Relaxed structures: F-43m CdSe(110) on Pn-3m Cu2O(110)

1 cell of CdSe(110) on 1 of Cu2O(110), with [1-10] along [001]; the film is strained by −1.9% and −1.9% in the plane and +2.0% along its normal. The learned potential PET-MAD placed the film on the substrate, for up to three pairs of terminations. DFT then relaxed up to 6 Å on each side of the interface, with the rest of the substrate held and the rest of the film rigid, and the same atoms of each slab alone.

The interface (11 Cd, 32 Cu, 16 O and 11 Se atoms), relaxed in r2SCAN+rVV10:
70
Lattice="4.2398 0 0 0 5.996 0 0 0 60.48" pbc="T T F"
Cu 1.817 3.002 7.147
O 2.245 0.005 7.829
O 0.049 3.002 7.8
Cu 3.363 1.411 7.958
Cu 3.365 4.595 7.962
Cu 1.143 0.005 9.276
Cu 0.923 2.997 9.463
O 0.05 0.005 10.776
Cu 3.24 1.518 10.819
O 2.153 3.004 10.843
Cu 3.244 4.486 10.814
Cu 1.06 0 12.298
Cu 1.06 2.998 12.298
O 2.12 0 13.797
Cu 3.18 1.499 13.797
O 0 2.998 13.797
Cu 3.18 4.497 13.797
Cu 1.06 0 15.296
Cu 1.06 2.998 15.296
O 0 0 16.795
Cu 3.18 1.499 16.795
O 2.12 2.998 16.795
Cu 3.18 4.497 16.795
Cu 1.06 0 18.294
Cu 1.06 2.998 18.294
O 2.12 0 19.793
Cu 3.18 1.499 19.793
O 0 2.998 19.793
Cu 3.18 4.497 19.793
Cu 1.06 0 21.292
Cu 1.06 2.998 21.292
O 0 0 22.791
Cu 3.18 1.499 22.791
O 2.12 2.998 22.791
Cu 3.18 4.497 22.791
Cu 1.06 0 24.29
Cu 1.06 2.998 24.29
O 2.172 0.002 25.739
Cu 3.224 4.495 25.741
Cu 3.215 1.51 25.781
O 0.043 3 25.815
Cu 0.978 5.963 27.129
Cu 0.931 3.012 27.429
O 4.028 5.957 28.518
Cu 2.99 1.558 28.59
Cu 2.948 4.469 28.713
O 1.857 3.025 29.011
Cu 1.162 0.092 29.795
Cd 0.535 2.584 30.865
Se 2.594 0.888 31.373
Se 0.298 3.789 33.23
Cd 2.404 5.318 33.454
Cd 0.367 2.361 35.462
Se 2.482 0.819 35.589
Se 0.354 3.756 37.723
Cd 2.474 5.306 37.724
Se 2.474 0.758 39.926
Cd 0.354 2.308 39.927
Se 0.354 3.756 42.13
Cd 2.474 5.306 42.131
Se 2.474 0.758 44.334
Cd 0.354 2.308 44.335
Se 0.354 3.756 46.537
Cd 2.474 5.306 46.538
Cd 0.358 2.263 48.686
Se 2.477 0.709 48.779
Se 0.358 3.751 50.868
Cd 2.479 5.306 51.067
Cd 0.36 1.834 52.591
Se 2.48 0.589 53.345

The strained slab of F-43m CdSe(110) alone (11 Cd and 11 Se atoms), relaxed in r2SCAN+rVV10:
22
Lattice="4.2398 0 0 0 5.996 0 0 0 35.84" pbc="T T F"
Se 2.488 0.6 6.705
Cd 0.368 1.846 7.459
Cd 2.487 5.319 8.984
Se 0.366 3.763 9.182
Se 2.485 0.72 11.272
Cd 0.366 2.274 11.364
Se 0.362 3.768 13.512
Cd 2.482 5.317 13.513
Se 2.482 0.77 15.716
Cd 0.362 2.319 15.717
Se 0.362 3.768 17.92
Cd 2.482 5.317 17.921
Se 2.482 0.77 20.123
Cd 0.362 2.319 20.124
Se 0.362 3.768 22.327
Cd 2.482 5.317 22.328
Cd 0.366 2.274 24.475
Se 2.485 0.72 24.569
Se 0.366 3.763 26.658
Cd 2.487 5.318 26.856
Cd 0.368 1.845 28.381
Se 2.488 0.6 29.135
